Relaxed crystal structures

Co3TaO6 (R3), relaxed in r2SCAN+U:
{"group": "R3", "cell": {"a": 5.059, "c": 14.009}, "sites": [["Co", "3a", 0, 0, 0.357], ["Co", "3a", 0, 0, 0.6395], ["Co", "3a", 0, 0, 0.8429], ["Ta", "3a", 0, 0, 0.1523], ["O", "9b", 0.3192, 0.0236, 0.2459], ["O", "9b", 0.692, 0.9886, 0.7551]]}

Co2TaO5 (P-1), relaxed in r2SCAN+U:
{"group": "P-1", "cell": {"a": 7.537, "b": 5.135, "c": 5.841, "alpha": 117.51, "beta": 118.23, "gamma": 71}, "sites": [["Co", "1a", 0, 0, 0], ["Co", "1f", 0.5, 0, 0.5], ["Co", "2i", 0.2756, 0.6341, 0.5628], ["Ta", "2i", 0.2315, 0.367, 0.9689], ["O", "2i", 0.0489, 0.4325, 0.2099], ["O", "2i", 0.2627, 0.8021, 0.2344], ["O", "2i", 0.4453, 0.2531, 0.2741], ["O", "2i", 0.6577, 0.6722, 0.2708], ["O", "2i", 0.865, 0.0132, 0.2146]]}

Co2TaO5 (P-1), relaxed in HSE06:
{"group": "P-1", "cell": {"a": 7.415, "b": 4.97, "c": 5.731, "alpha": 116.31, "beta": 118.03, "gamma": 70.38}, "sites": [["Co", "1a", 0, 0, 0], ["Co", "1f", 0.5, 0, 0.5], ["Co", "2i", 0.2698, 0.6334, 0.5519], ["Ta", "2i", 0.2369, 0.3662, 0.9706], ["O", "2i", 0.045, 0.4131, 0.2031], ["O", "2i", 0.2533, 0.8116, 0.2358], ["O", "2i", 0.4484, 0.2463, 0.2886], ["O", "2i", 0.6438, 0.6886, 0.2727], ["O", "2i", 0.8618, 0.0101, 0.2101]]}

Co7TaO12 (R3), relaxed in r2SCAN+U:
{"group": "R3", "cell": {"a": 5.012, "c": 27.258}, "sites": [["Ta", "3a", 0, 0, 0.0754], ["Co", "3a", 0, 0, 0.1834], ["Co", "3a", 0, 0, 0.3204], ["Co", "3a", 0, 0, 0.4323], ["Co", "3a", 0, 0, 0.5794], ["Co", "3a", 0, 0, 0.6758], ["Co", "3a", 0, 0, 0.8282], ["Co", "3a", 0, 0, 0.9226], ["O", "9b", 0.7034, 0.01, 0.1285], ["O", "9b", 0.3161, 0.012, 0.3767], ["O", "9b", 0.6867, -0.0137, 0.6222], ["O", "9b", 0.3099, 0.0144, 0.8793]]}

Co7TaO12 (R3), relaxed in r2SCAN+U:
{"group": "R3", "cell": {"a": 4.958, "c": 27.346}, "sites": [["Ta", "3a", 0, 0, 0.079], ["Co", "3a", 0, 0, 0.1859], ["Co", "3a", 0, 0, 0.3185], ["Co", "3a", 0, 0, 0.4231], ["Co", "3a", 0, 0, 0.5804], ["Co", "3a", 0, 0, 0.6752], ["Co", "3a", 0, 0, 0.8269], ["Co", "3a", 0, 0, 0.9226], ["O", "9b", 0.679, -0.0184, 0.126], ["O", "9b", 0.3059, 0.0076, 0.378], ["O", "9b", 0.6858, -0.0196, 0.6232], ["O", "9b", 0.3119, 0.0168, 0.8802]]}

Co7TaO12 (P1), relaxed in r2SCAN+U:
{"group": "P1", "cell": {"a": 4.967, "b": 4.973, "c": 9.599, "alpha": 89.88, "beta": 74.75, "gamma": 119.84}, "sites": [["Ta", "1a", 0.848, 0.9203, 0.2409], ["Co", "1a", 0.6203, 0.8105, 0.5675], ["Co", "1a", 0.3698, 0.6753, 0.954], ["Co", "1a", 0.1621, 0.5778, 0.2684], ["Co", "1a", 0.837, 0.4194, 0.7419], ["Co", "1a", 0.6539, 0.3249, 0.0297], ["Co", "1a", 0.3481, 0.1692, 0.4859], ["Co", "1a", 0.1469, 0.0709, 0.7705], ["O", "1a", 0.4317, 0.8676, 0.3757], ["O", "1a", 0.7663, 0.5635, 0.3771], ["O", "1a", 0.0695, 0.1976, 0.3772], ["O", "1a", 0.5627, 0.6399, 0.1348], ["O", "1a", 0.2364, 0.9138, 0.1329], ["O", "1a", 0.962, 0.3172, 0.134], ["O", "1a", 0.4264, 0.3623, 0.8746], ["O", "1a", 0.7513, 0.0662, 0.8729], ["O", "1a", 0.0539, 0.6844, 0.8719], ["O", "1a", 0.5471, 0.1444, 0.6389], ["O", "1a", 0.2162, 0.4052, 0.6393], ["O", "1a", 0.9497, 0.8079, 0.6405]]}

CoTa2O6 (Pbcn), relaxed in r2SCAN+U:
{"group": "Pbcn", "cell": {"a": 14.144, "b": 5.745, "c": 5.058}, "sites": [["Co", "4c", 0, 0.1558, 0.25], ["Ta", "8d", 0.16, 0.3241, 0.7555], ["O", "8d", 0.0965, 0.3958, 0.4274], ["O", "8d", 0.0791, 0.1184, 0.9073], ["O", "8d", 0.2556, 0.1257, 0.5813]]}
